Relaxed structures from a DFT study of these cases:
- the reaction C2H5S* + H2O → EtSH + OH* at a full inhibitor layer of ethanethiol (bound by EtSH + OH* → C2H5S* + H2O; 3.3 per nm²) on amorphous HfO2 with 6.7 OH per nm²
- H2O adsorbed on a full inhibitor layer of ethanethiol (bound by EtSH + OH* → C2H5S* + H2O; 3.3 per nm²) on amorphous HfO2 with 6.7 OH per nm²

They can include metastable forms and reference structures, such as a clean host or a free molecule. Learned potentials proposed many of the starting structures, and made any amorphous part.

A slab (C8H30Hf28O59S4), relaxed in r2SCAN+rVV10 with the first 49 atoms held:
129
Lattice="11.0452 0 0 -0.3012 10.8186 0 0 0 30" pbc="T T F"
H 3.936 6.808 6
O 4.147 7.473 6.655
H 0.503 1.544 7.021
H 2.618 3.776 7.005
O 1.034 0.885 7.479
O 1.971 3.436 7.627
H 6.892 8.544 7.691
O 1.544 9.102 7.87
O 9.528 8.735 8.066
Hf 3.057 7.979 8.209
H 4.377 10.627 8.22
O 2.018 6.307 8.3
O 4.565 9.685 8.312
O 6.901 8.257 8.61
Hf -0.088 9.996 8.559
O 10.165 4.413 8.75
Hf 2.333 1.742 8.914
O 4.261 1.958 8.916
Hf 1.026 4.792 8.981
H 6.879 6.044 8.958
O 9.872 0.572 9.287
O 6.962 5.309 9.578
O 7.571 2.533 9.751
Hf 8.725 8.243 9.782
O 1.72 0.124 9.932
Hf 5.617 9.168 10.042
O 1.548 3.061 10.13
Hf 8.717 4.309 10.109
O 3.958 7.954 10.117
Hf 5.618 2.347 10.356
O 9.403 6.454 10.389
O 10.53 9.066 10.431
O 5.564 0.263 10.567
Hf 8.797 1.012 10.78
O 7.66 9.826 10.836
O 0.983 5.385 10.872
O 5.046 4.194 10.951
O 6.887 7.56 10.973
O 9.74 2.813 11.216
Hf 6.206 5.764 11.69
O 1.466 8.172 11.661
Hf 0.733 10.249 11.7
Hf -0.152 6.857 11.828
Hf 0.517 3.438 11.92
O 7.726 4.499 11.956
O 4.279 2.079 12.061
O 6.846 1.814 12.203
Hf 3.387 7.977 12.179
O 5.192 9.052 12.168
O 9.969 0.188 12.259
O 1.006 1.501 12.358
O 4.176 6.151 12.358
O 10.282 5.031 12.613
O 2.801 10.185 12.591
Hf 5.133 0.317 12.681
Hf 7.377 8.715 12.737
Hf 4.022 3.961 12.799
O 9.396 8.116 12.798
O 2.039 4.135 13.187
O 6.82 6.871 13.397
O 6.658 10.448 13.543
Hf 7.377 3.186 13.599
O 5.774 4.396 13.608
O 0.425 9.891 13.711
O 0.397 6.847 13.909
Hf 10.777 1.07 13.991
O 8.839 1.796 14.277
O -0.025 3.139 14.267
O 3.037 8.064 14.264
O 3.795 2.778 14.532
O 4.419 0.162 14.642
Hf 10.28 5.123 14.596
Hf 10.13 8.608 14.742
Hf 2.226 10.091 14.742
O 8.277 4.738 14.826
O 7.897 8.703 14.916
O 6.459 1.933 15.039
O 1.574 1.155 15.052
Hf 1.934 3.313 15.146
Hf 7.882 0.261 15.154
H 4.878 7.502 15.159
Hf 7.501 6.655 15.269
O 9.575 10.535 15.349
O 3.29 5.21 15.445
Hf 1.883 6.833 15.41
O 9.517 6.828 15.605
O 5.465 7.071 15.807
O 0.909 8.597 15.834
O 0.819 5.027 15.86
Hf 4.629 1.711 15.997
H 6.304 3.602 16.816
O 2.862 2.649 16.922
O 5.34 3.612 16.854
Hf 4.503 5.548 16.935
O 3.041 7.121 17.15
S 3.125 10.41 17.221
S 6.772 0.556 17.414
H 8.142 3.934 17.446
H 1.177 0.369 17.522
H 3.155 8.034 17.47
H 2.989 3.211 17.726
S 7.024 6.059 17.756
H 6.026 9.039 17.8
H 8.514 9.307 18.129
C 1.942 0.015 18.214
C 8.079 4.65 18.273
H 9.08 5.067 18.402
H 0.868 8.823 18.375
C 6.434 9.841 18.418
H 1.406 5.702 18.547
H 2.228 0.851 18.852
C 7.814 9.499 18.946
C 1.156 9.649 19.028
S 3.542 4.731 19.121
H 5.728 10.028 19.227
H 6.577 3.58 19.407
C 7.577 3.994 19.544
C 1.946 5.562 19.483
H 8.216 10.314 19.55
H 7.765 8.596 19.558
H 0.283 9.937 19.621
H 1.929 9.299 19.716
H 8.248 3.18 19.825
H 2.165 6.548 19.892
H 0.896 3.753 20.032
H 7.537 4.713 20.363
C 1.125 4.733 20.455
H 0.182 5.24 20.677
H 1.658 4.577 21.394

A slab (C8H32Hf28O60S4), relaxed in r2SCAN+rVV10 with the first 49 atoms held:
132
Lattice="11.0452 0 0 -0.3012 10.8186 0 0 0 30" pbc="T T F"
H 3.936 6.808 6
O 4.147 7.473 6.655
H 0.503 1.544 7.021
H 2.618 3.776 7.005
O 1.034 0.885 7.479
O 1.971 3.436 7.627
H 6.892 8.544 7.691
O 1.544 9.102 7.87
O 9.528 8.735 8.066
Hf 3.057 7.979 8.209
H 4.377 10.627 8.22
O 2.018 6.307 8.3
O 4.565 9.685 8.312
O 6.901 8.257 8.61
Hf -0.088 9.996 8.559
O 10.165 4.413 8.75
Hf 2.333 1.742 8.914
O 4.261 1.958 8.916
Hf 1.026 4.792 8.981
H 6.879 6.044 8.958
O 9.872 0.572 9.287
O 6.962 5.309 9.578
O 7.571 2.533 9.751
Hf 8.725 8.243 9.782
O 1.72 0.124 9.932
Hf 5.617 9.168 10.042
O 1.548 3.061 10.13
Hf 8.717 4.309 10.109
O 3.958 7.954 10.117
Hf 5.618 2.347 10.356
O 9.403 6.454 10.389
O 10.53 9.066 10.431
O 5.564 0.263 10.567
Hf 8.797 1.012 10.78
O 7.66 9.826 10.836
O 0.983 5.385 10.872
O 5.046 4.194 10.951
O 6.887 7.56 10.973
O 9.74 2.813 11.216
Hf 6.206 5.764 11.69
O 1.466 8.172 11.661
Hf 0.733 10.249 11.7
Hf -0.152 6.857 11.828
Hf 0.517 3.438 11.92
O 7.726 4.499 11.956
O 4.279 2.079 12.061
O 6.846 1.814 12.203
Hf 3.387 7.977 12.179
O 5.192 9.052 12.168
O 9.965 0.186 12.265
O 1.008 1.49 12.35
O 4.177 6.15 12.367
O 10.266 5.041 12.591
O 2.805 10.181 12.593
Hf 5.142 0.318 12.677
Hf 7.379 8.717 12.734
Hf 4.012 3.954 12.814
O 9.394 8.117 12.797
O 2.034 4.13 13.211
O 6.824 6.871 13.395
O 6.665 10.45 13.541
Hf 7.382 3.187 13.594
O 5.771 4.386 13.617
O 0.429 9.885 13.708
O 0.398 6.85 13.9
Hf 10.781 1.075 13.987
O -0.027 3.15 14.195
O 8.844 1.795 14.274
O 3.043 8.058 14.265
O 4.43 0.157 14.637
O 3.773 2.771 14.553
Hf 10.275 5.123 14.569
Hf 10.133 8.61 14.738
Hf 2.238 10.085 14.725
O 8.278 4.738 14.828
O 7.898 8.706 14.918
O 1.59 1.136 15.046
O 6.474 1.934 15.04
H 4.874 7.491 15.14
Hf 7.895 0.26 15.152
Hf 1.895 3.289 15.195
Hf 7.504 6.66 15.264
O 9.584 10.534 15.349
Hf 1.88 6.832 15.409
O 3.269 5.187 15.469
O 9.517 6.829 15.595
O 5.46 7.065 15.793
O 0.907 8.59 15.839
O 0.795 5.065 15.858
Hf 4.652 1.708 15.987
O 5.372 3.623 16.836
H 6.335 3.613 16.778
O 0.281 2.703 16.937
Hf 4.512 5.545 16.922
O 2.954 2.608 16.966
O 3.041 7.104 17.162
S 3.148 10.354 17.209
S 6.792 0.55 17.417
H 0.224 3.523 17.447
H 8.199 3.997 17.445
H 3.18 8.029 17.444
H 1.121 0.058 17.463
H 0.823 2.092 17.458
H 3.081 3.189 17.755
S 7.024 6.087 17.758
H 6.064 9.029 17.806
H 9.967 5.655 18.035
H 8.551 9.304 18.105
C 1.63 10.705 18.176
C 8.054 4.671 18.295
C 6.473 9.833 18.418
H 1.064 8.655 18.537
H 2.126 0.805 18.733
C 9.399 5.146 18.819
H 1.48 5.77 18.83
C 7.861 9.499 18.931
H 7.488 4.14 19.06
S 3.633 4.718 19.146
C 1.271 9.562 19.108
H 9.977 4.293 19.188
H 5.775 10.014 19.236
H 8.268 10.322 19.521
H 9.274 5.843 19.648
H 7.823 8.6 19.55
C 2.172 5.695 19.67
H 0.375 9.813 19.682
H 2.08 9.357 19.811
H 2.509 6.706 19.899
H 1.174 4.042 20.651
C 1.509 5.057 20.876
H 0.64 5.644 21.186
H 2.201 4.996 21.717

A slab (C8H32Hf28O60S4), relaxed in r2SCAN+rVV10 with the first 49 atoms held:
132
Lattice="11.0452 0 0 -0.3012 10.8186 0 0 0 30" pbc="T T F"
H 3.936 6.808 6
O 4.147 7.473 6.655
H 0.503 1.544 7.021
H 2.618 3.776 7.005
O 1.034 0.885 7.479
O 1.971 3.436 7.627
H 6.892 8.544 7.691
O 1.544 9.102 7.87
O 9.528 8.735 8.066
Hf 3.057 7.979 8.209
H 4.377 10.627 8.22
O 2.018 6.307 8.3
O 4.565 9.685 8.312
O 6.901 8.257 8.61
Hf -0.088 9.996 8.559
O 10.165 4.413 8.75
Hf 2.333 1.742 8.914
O 4.261 1.958 8.916
Hf 1.026 4.792 8.981
H 6.879 6.044 8.958
O 9.872 0.572 9.287
O 6.962 5.309 9.578
O 7.571 2.533 9.751
Hf 8.725 8.243 9.782
O 1.72 0.124 9.932
Hf 5.617 9.168 10.042
O 1.548 3.061 10.13
Hf 8.717 4.309 10.109
O 3.958 7.954 10.117
Hf 5.618 2.347 10.356
O 9.403 6.454 10.389
O 10.53 9.066 10.431
O 5.564 0.263 10.567
Hf 8.797 1.012 10.78
O 7.66 9.826 10.836
O 0.983 5.385 10.872
O 5.046 4.194 10.951
O 6.887 7.56 10.973
O 9.74 2.813 11.216
Hf 6.206 5.764 11.69
O 1.466 8.172 11.661
Hf 0.733 10.249 11.7
Hf -0.152 6.857 11.828
Hf 0.517 3.438 11.92
O 7.726 4.499 11.956
O 4.279 2.079 12.061
O 6.846 1.814 12.203
Hf 3.387 7.977 12.179
O 5.192 9.052 12.168
O 9.966 0.187 12.264
O 1.009 1.491 12.351
O 4.177 6.15 12.366
O 10.268 5.041 12.594
O 2.805 10.182 12.593
Hf 5.142 0.318 12.676
Hf 7.378 8.717 12.735
Hf 4.012 3.954 12.813
O 9.393 8.117 12.798
O 2.034 4.131 13.213
O 6.821 6.872 13.397
O 6.665 10.45 13.542
Hf 7.383 3.188 13.593
O 5.771 4.385 13.616
O 0.428 9.885 13.708
O 0.397 6.852 13.901
Hf 10.781 1.075 13.987
O -0.026 3.15 14.199
O 8.845 1.795 14.273
O 3.045 8.058 14.264
O 4.431 0.157 14.636
O 3.774 2.772 14.551
Hf 10.276 5.124 14.573
Hf 10.132 8.609 14.738
Hf 2.237 10.086 14.725
O 8.278 4.74 14.824
O 7.897 8.705 14.918
O 1.589 1.135 15.048
O 6.476 1.936 15.04
H 4.874 7.489 15.15
Hf 7.895 0.26 15.152
Hf 1.897 3.288 15.196
Hf 7.503 6.66 15.266
O 9.584 10.534 15.349
Hf 1.881 6.836 15.408
O 3.272 5.186 15.478
O 9.517 6.828 15.598
O 5.46 7.06 15.801
O 0.909 8.592 15.837
O 0.799 5.065 15.858
Hf 4.654 1.707 15.985
H 6.337 3.621 16.749
O 5.377 3.622 16.835
O 0.286 2.701 16.948
Hf 4.51 5.542 16.93
O 2.957 2.603 16.965
O 3.044 7.112 17.156
S 3.152 10.352 17.205
S 6.793 0.548 17.419
H 8.197 3.972 17.402
H 3.185 8.036 17.442
H 1.129 0.063 17.476
H 0.839 2.089 17.457
H 0.239 3.517 17.463
H 3.101 3.186 17.753
S 7.041 6.07 17.759
H 6.068 9.022 17.783
H 8.549 9.311 18.13
C 8.124 4.67 18.242
C 1.641 10.701 18.183
H 9.116 5.109 18.376
C 6.463 9.823 18.409
H 1.421 5.651 18.472
H 1.061 8.653 18.525
H 2.143 0.796 18.746
C 7.843 9.49 18.944
S 3.556 4.723 19.135
C 1.283 9.55 19.106
H 5.749 9.995 19.215
H 6.652 3.547 19.36
C 1.914 5.488 19.431
C 7.645 3.976 19.502
H 7.798 8.584 19.551
H 8.232 10.307 19.554
H 0.397 9.802 19.695
H 8.33 3.164 19.758
H 2.1 9.329 19.795
H 0.903 3.624 19.888
H 2.076 6.468 19.881
C 1.067 4.609 20.334
H 7.599 4.673 20.339
H 0.093 5.073 20.513
H 1.553 4.449 21.298

A slab (C8H30Hf28O59S4), relaxed in r2SCAN+rVV10 with the first 49 atoms held:
129
Lattice="11.0452 0 0 -0.3012 10.8186 0 0 0 30" pbc="T T F"
H 3.936 6.808 6
O 4.147 7.473 6.655
H 0.503 1.544 7.021
H 2.618 3.776 7.005
O 1.034 0.885 7.479
O 1.971 3.436 7.627
H 6.892 8.544 7.691
O 1.544 9.102 7.87
O 9.528 8.735 8.066
Hf 3.057 7.979 8.209
H 4.377 10.627 8.22
O 2.018 6.307 8.3
O 4.565 9.685 8.312
O 6.901 8.257 8.61
Hf -0.088 9.996 8.559
O 10.165 4.413 8.75
Hf 2.333 1.742 8.914
O 4.261 1.958 8.916
Hf 1.026 4.792 8.981
H 6.879 6.044 8.958
O 9.872 0.572 9.287
O 6.962 5.309 9.578
O 7.571 2.533 9.751
Hf 8.725 8.243 9.782
O 1.72 0.124 9.932
Hf 5.617 9.168 10.042
O 1.548 3.061 10.13
Hf 8.717 4.309 10.109
O 3.958 7.954 10.117
Hf 5.618 2.347 10.356
O 9.403 6.454 10.389
O 10.53 9.066 10.431
O 5.564 0.263 10.567
Hf 8.797 1.012 10.78
O 7.66 9.826 10.836
O 0.983 5.385 10.872
O 5.046 4.194 10.951
O 6.887 7.56 10.973
O 9.74 2.813 11.216
Hf 6.206 5.764 11.69
O 1.466 8.172 11.661
Hf 0.733 10.249 11.7
Hf -0.152 6.857 11.828
Hf 0.517 3.438 11.92
O 7.726 4.499 11.956
O 4.279 2.079 12.061
O 6.846 1.814 12.203
Hf 3.387 7.977 12.179
O 5.192 9.052 12.168
O 9.97 0.188 12.259
O 1.006 1.5 12.358
O 4.176 6.151 12.359
O 10.281 5.031 12.612
O 2.801 10.185 12.592
Hf 5.133 0.317 12.681
Hf 7.377 8.715 12.737
Hf 4.022 3.962 12.799
O 9.396 8.115 12.798
O 2.039 4.135 13.186
O 6.821 6.871 13.397
O 6.659 10.448 13.543
Hf 7.378 3.186 13.599
O 5.774 4.396 13.608
O 0.424 9.891 13.711
O 0.396 6.846 13.91
Hf 10.777 1.07 13.99
O 8.84 1.796 14.278
O -0.025 3.139 14.265
O 3.037 8.064 14.264
O 3.795 2.778 14.532
O 4.419 0.161 14.641
Hf 10.279 5.123 14.596
Hf 10.13 8.608 14.743
Hf 2.226 10.091 14.742
O 8.277 4.738 14.828
O 7.897 8.702 14.916
O 6.46 1.933 15.038
O 1.574 1.155 15.052
Hf 1.934 3.314 15.145
Hf 7.882 0.26 15.154
H 4.878 7.502 15.158
Hf 7.5 6.655 15.269
O 9.575 10.535 15.349
O 3.29 5.211 15.443
Hf 1.883 6.834 15.411
O 9.517 6.828 15.606
O 5.465 7.071 15.806
O 0.909 8.597 15.834
O 0.819 5.026 15.86
Hf 4.63 1.712 15.996
H 6.306 3.603 16.819
O 2.863 2.652 16.92
O 5.343 3.612 16.852
Hf 4.503 5.547 16.934
O 3.041 7.121 17.149
S 3.125 10.413 17.22
S 6.773 0.557 17.413
H 1.181 0.38 17.527
H 8.154 3.944 17.456
H 3.154 8.035 17.47
H 2.991 3.213 17.726
S 7.022 6.063 17.757
H 6.031 9.039 17.798
H 8.519 9.314 18.132
C 1.947 0.025 18.217
C 8.081 4.659 18.282
H 9.078 5.081 18.42
H 0.867 8.836 18.387
C 6.436 9.841 18.417
H 1.361 5.603 18.524
H 2.238 0.861 18.852
C 7.815 9.502 18.948
C 1.159 9.663 19.036
S 3.534 4.735 19.118
H 5.727 10.026 19.224
H 6.576 3.58 19.404
C 7.572 4 19.549
C 1.93 5.565 19.454
H 7.766 8.598 19.559
H 0.288 9.956 19.629
H 8.213 10.317 19.554
H 1.933 9.314 19.724
H 8.244 3.188 19.837
H 2.138 6.59 19.76
H 0.946 3.792 20.208
H 7.521 4.718 20.368
C 1.157 4.816 20.524
H 0.205 5.317 20.72
H 1.718 4.769 21.458

A slab (C8H30Hf28O59S4), relaxed in r2SCAN+rVV10 with the first 49 atoms held:
129
Lattice="11.0452 0 0 -0.3012 10.8186 0 0 0 30" pbc="T T F"
H 3.936 6.808 6
O 4.147 7.473 6.655
H 0.503 1.544 7.021
H 2.618 3.776 7.005
O 1.034 0.885 7.479
O 1.971 3.436 7.627
H 6.892 8.544 7.691
O 1.544 9.102 7.87
O 9.528 8.735 8.066
Hf 3.057 7.979 8.209
H 4.377 10.627 8.22
O 2.018 6.307 8.3
O 4.565 9.685 8.312
O 6.901 8.257 8.61
Hf -0.088 9.996 8.559
O 10.165 4.413 8.75
Hf 2.333 1.742 8.914
O 4.261 1.958 8.916
Hf 1.026 4.792 8.981
H 6.879 6.044 8.958
O 9.872 0.572 9.287
O 6.962 5.309 9.578
O 7.571 2.533 9.751
Hf 8.725 8.243 9.782
O 1.72 0.124 9.932
Hf 5.617 9.168 10.042
O 1.548 3.061 10.13
Hf 8.717 4.309 10.109
O 3.958 7.954 10.117
Hf 5.618 2.347 10.356
O 9.403 6.454 10.389
O 10.53 9.066 10.431
O 5.564 0.263 10.567
Hf 8.797 1.012 10.78
O 7.66 9.826 10.836
O 0.983 5.385 10.872
O 5.046 4.194 10.951
O 6.887 7.56 10.973
O 9.74 2.813 11.216
Hf 6.206 5.764 11.69
O 1.466 8.172 11.661
Hf 0.733 10.249 11.7
Hf -0.152 6.857 11.828
Hf 0.517 3.438 11.92
O 7.726 4.499 11.956
O 4.279 2.079 12.061
O 6.846 1.814 12.203
Hf 3.387 7.977 12.179
O 5.192 9.052 12.168
O 9.968 0.187 12.26
O 1.005 1.5 12.357
O 4.177 6.151 12.359
O 10.28 5.031 12.61
O 2.801 10.185 12.591
Hf 5.133 0.317 12.682
Hf 7.377 8.716 12.736
Hf 4.022 3.962 12.8
O 9.396 8.116 12.798
O 2.039 4.134 13.185
O 6.821 6.871 13.396
O 6.659 10.448 13.542
Hf 7.376 3.185 13.601
O 5.774 4.396 13.609
O 0.425 9.891 13.71
O 0.398 6.845 13.908
Hf 10.777 1.07 13.991
O 8.839 1.796 14.28
O -0.026 3.139 14.264
O 3.036 8.064 14.265
O 3.795 2.778 14.534
O 4.418 0.161 14.642
Hf 10.279 5.122 14.593
Hf 10.131 8.609 14.742
Hf 2.226 10.089 14.742
O 8.278 4.738 14.829
O 7.897 8.703 14.916
O 6.457 1.93 15.037
O 1.574 1.155 15.051
Hf 1.933 3.315 15.146
Hf 7.882 0.259 15.154
H 4.876 7.503 15.151
Hf 7.501 6.657 15.268
O 9.576 10.535 15.349
O 3.288 5.209 15.437
Hf 1.882 6.83 15.411
O 9.518 6.829 15.602
O 5.464 7.075 15.801
O 0.908 8.594 15.834
O 0.816 5.026 15.86
Hf 4.629 1.711 15.998
O 2.858 2.654 16.923
O 5.338 3.608 16.858
H 6.301 3.588 16.876
Hf 4.507 5.547 16.928
O 3.039 7.112 17.154
S 3.12 10.409 17.221
S 6.769 0.551 17.412
H 8.195 3.989 17.422
H 1.163 0.352 17.506
H 3.154 8.028 17.468
H 2.974 3.213 17.729
S 7.015 6.069 17.754
H 6.021 9.035 17.801
H 9.939 5.691 18.022
H 8.51 9.296 18.122
C 1.928 0.011 18.204
C 8.057 4.655 18.279
H 0.877 8.812 18.384
C 6.432 9.836 18.417
H 2.205 0.856 18.835
C 9.404 5.132 18.792
H 1.439 5.742 18.834
C 7.813 9.491 18.941
H 7.498 4.118 19.047
C 1.149 9.649 19.029
H 10.017 4.276 19.084
S 3.608 4.732 19.132
H 5.728 10.025 19.228
H 8.218 10.307 19.541
H 7.763 8.59 19.555
H 0.266 9.934 19.608
C 2.155 5.721 19.656
H 9.283 5.78 19.661
H 1.919 9.318 19.728
H 2.487 6.744 19.831
H 1.202 4.104 20.733
C 1.532 5.13 20.907
H 0.666 5.722 21.213
H 2.246 5.115 21.732

A slab (C6H26Hf28O60S3), relaxed in r2SCAN+rVV10 with the first 49 atoms held:
123
Lattice="11.0452 0 0 -0.3012 10.8186 0 0 0 30" pbc="T T F"
H 3.936 6.808 6
O 4.147 7.473 6.655
H 0.503 1.544 7.021
H 2.618 3.776 7.005
O 1.034 0.885 7.479
O 1.971 3.436 7.627
H 6.892 8.544 7.691
O 1.544 9.102 7.87
O 9.528 8.735 8.066
Hf 3.057 7.979 8.209
H 4.377 10.627 8.22
O 2.018 6.307 8.3
O 4.565 9.685 8.312
O 6.901 8.257 8.61
Hf -0.088 9.996 8.559
O 10.165 4.413 8.75
Hf 2.333 1.742 8.914
O 4.261 1.958 8.916
Hf 1.026 4.792 8.981
H 6.879 6.044 8.958
O 9.872 0.572 9.287
O 6.962 5.309 9.578
O 7.571 2.533 9.751
Hf 8.725 8.243 9.782
O 1.72 0.124 9.932
Hf 5.617 9.168 10.042
O 1.548 3.061 10.13
Hf 8.717 4.309 10.109
O 3.958 7.954 10.117
Hf 5.618 2.347 10.356
O 9.403 6.454 10.389
O 10.53 9.066 10.431
O 5.564 0.263 10.567
Hf 8.797 1.012 10.78
O 7.66 9.826 10.836
O 0.983 5.385 10.872
O 5.046 4.194 10.951
O 6.887 7.56 10.973
O 9.74 2.813 11.216
Hf 6.206 5.764 11.69
O 1.466 8.172 11.661
Hf 0.733 10.249 11.7
Hf -0.152 6.857 11.828
Hf 0.517 3.438 11.92
O 7.726 4.499 11.956
O 4.279 2.079 12.061
O 6.846 1.814 12.203
Hf 3.387 7.977 12.179
O 5.192 9.052 12.168
O 9.981 0.186 12.253
O 1.013 1.502 12.36
O 4.179 6.147 12.353
O 10.274 5.022 12.607
O 2.821 10.174 12.599
Hf 5.105 0.306 12.669
Hf 7.374 8.718 12.737
Hf 4.013 3.98 12.773
O 9.387 8.115 12.789
O 2.029 4.136 13.2
O 6.817 6.872 13.392
Hf 7.399 3.193 13.579
O 5.773 4.382 13.586
O 6.643 10.457 13.554
O 0.432 9.891 13.721
O 0.381 6.834 13.902
Hf 10.79 1.061 13.997
O 3.013 8.034 14.248
O 8.84 1.778 14.259
O -0.026 3.132 14.272
O 3.798 2.84 14.514
O 4.407 0.253 14.642
Hf 10.266 5.121 14.593
Hf 10.132 8.611 14.744
O 8.263 4.739 14.83
Hf 2.252 10.084 14.797
O 7.883 8.71 14.912
O 1.59 1.162 15.069
O 6.512 1.985 15.093
H 4.855 7.505 15.111
Hf 7.88 0.247 15.155
Hf 1.922 3.319 15.159
Hf 7.488 6.663 15.268
Hf 1.855 6.833 15.421
O 9.562 10.535 15.352
O 3.255 5.202 15.498
O 9.499 6.826 15.593
O 5.446 7.106 15.776
O 0.858 8.567 15.841
Hf 4.677 1.825 15.928
O 0.793 5.012 15.868
O 3.09 9.865 16.69
H 4.052 9.93 16.662
O 5.35 3.703 16.82
H 6.313 3.726 16.773
O 2.924 2.556 16.926
Hf 4.465 5.635 16.962
O 3.023 7.198 17.14
H 3.061 8.184 17.253
S 6.574 0.398 17.374
H 8.149 4.024 17.495
H 3.02 3.131 17.725
H 5.935 8.852 17.723
S 7 6.138 17.767
C 8.041 4.732 18.324
C 6.147 9.691 18.388
H 9.031 5.157 18.503
H 8.272 9.31 18.508
H 1.318 5.615 18.588
H 5.286 9.834 19.042
S 3.51 4.749 19.108
C 7.421 9.461 19.176
H 6.499 3.635 19.376
C 1.935 5.616 19.487
C 7.484 4.062 19.564
H 2.173 6.653 19.724
H 7.318 8.566 19.791
H 7.639 10.312 19.822
H 8.153 3.258 19.879
H 0.977 3.899 20.388
H 7.39 4.776 20.384
C 1.219 4.934 20.636
H 0.288 5.46 20.863
H 1.835 4.926 21.536

A slab (C6H26Hf28O60S3), relaxed in r2SCAN+rVV10 with the first 49 atoms held:
123
Lattice="11.0452 0 0 -0.3012 10.8186 0 0 0 30" pbc="T T F"
H 3.936 6.808 6
O 4.146 7.474 6.655
H 0.503 1.544 7.021
H 2.618 3.776 7.005
O 1.034 0.885 7.479
O 1.971 3.436 7.627
H 6.892 8.544 7.691
O 1.544 9.102 7.87
O 9.528 8.735 8.066
Hf 3.057 7.979 8.209
H 4.377 10.627 8.22
O 2.018 6.307 8.3
O 4.565 9.685 8.312
O 6.901 8.256 8.61
Hf -0.088 9.996 8.558
O 10.165 4.413 8.75
Hf 2.333 1.742 8.914
O 4.261 1.958 8.916
Hf 1.026 4.792 8.981
H 6.879 6.044 8.958
O 9.872 0.572 9.287
O 6.962 5.309 9.578
O 7.57 2.533 9.751
Hf 8.725 8.243 9.782
O 1.72 0.124 9.932
Hf 5.617 9.168 10.042
O 1.548 3.061 10.13
Hf 8.717 4.309 10.109
O 3.958 7.954 10.117
Hf 5.618 2.347 10.356
O 9.403 6.454 10.39
O 10.53 9.066 10.431
O 5.564 0.263 10.567
Hf 8.797 1.012 10.78
O 7.66 9.826 10.836
O 0.983 5.385 10.872
O 5.046 4.194 10.951
O 6.887 7.56 10.973
O 9.74 2.813 11.216
Hf 6.206 5.764 11.69
O 1.466 8.172 11.661
Hf 0.732 10.249 11.7
Hf -0.152 6.857 11.828
Hf 0.517 3.438 11.92
O 7.726 4.499 11.956
O 4.279 2.08 12.061
O 6.846 1.814 12.203
Hf 3.387 7.977 12.179
O 5.192 9.052 12.168
O 9.96 0.183 12.26
O 0.992 1.5 12.35
O 4.177 6.149 12.364
O 10.284 5.043 12.613
O 2.788 10.185 12.584
Hf 5.146 0.316 12.662
Hf 7.385 8.71 12.737
Hf 4.021 3.956 12.806
O 9.403 8.118 12.813
O 2.036 4.131 13.188
O 6.824 6.865 13.395
O 6.686 10.452 13.525
Hf 7.372 3.178 13.608
O 5.77 4.385 13.624
O 0.426 9.895 13.722
O 0.406 6.857 13.92
Hf 10.755 1.069 13.986
O -0.044 3.145 14.25
O 8.821 1.79 14.302
O 3.05 8.071 14.27
O 3.777 2.763 14.536
O 4.453 0.131 14.582
Hf 10.281 5.128 14.595
O 8.281 4.736 14.82
Hf 10.137 8.618 14.757
Hf 2.241 10.108 14.756
O 7.886 8.694 14.923
O 1.539 1.177 15.029
O 6.45 1.914 15.063
Hf 1.913 3.3 15.141
Hf 7.848 0.246 15.166
H 4.878 7.471 15.168
Hf 7.503 6.648 15.266
O 3.29 5.208 15.438
Hf 1.89 6.838 15.404
O 9.554 10.531 15.353
O 9.521 6.832 15.609
O 5.467 7.035 15.81
O 0.819 5.022 15.858
O 0.953 8.62 15.856
Hf 4.567 1.632 15.98
H 6.254 3.518 16.709
O 3.018 10.742 16.689
O 5.299 3.55 16.847
O 2.811 2.588 16.941
Hf 4.514 5.493 16.928
O 3.045 7.085 17.157
H 2.627 0.231 17.287
S 6.586 0.413 17.405
H 8.105 3.848 17.375
H 5.808 8.876 17.566
H 2.977 3.178 17.717
S 7.032 5.982 17.739
H 3.036 7.883 17.691
C 8.064 4.545 18.218
H 9.074 4.939 18.35
C 5.974 9.664 18.302
H 1.402 5.615 18.56
H 8.041 9.16 18.688
H 5.041 9.82 18.846
S 3.565 4.702 19.126
C 7.115 9.328 19.242
H 6.546 3.486 19.338
C 7.556 3.872 19.478
C 1.962 5.518 19.49
H 8.208 3.033 19.735
H 6.889 8.414 19.794
H 2.168 6.522 19.866
H 7.284 10.138 19.953
H 0.968 3.709 20.133
H 7.54 4.571 20.314
C 1.177 4.712 20.509
H 0.224 5.203 20.726
H 1.73 4.61 21.444
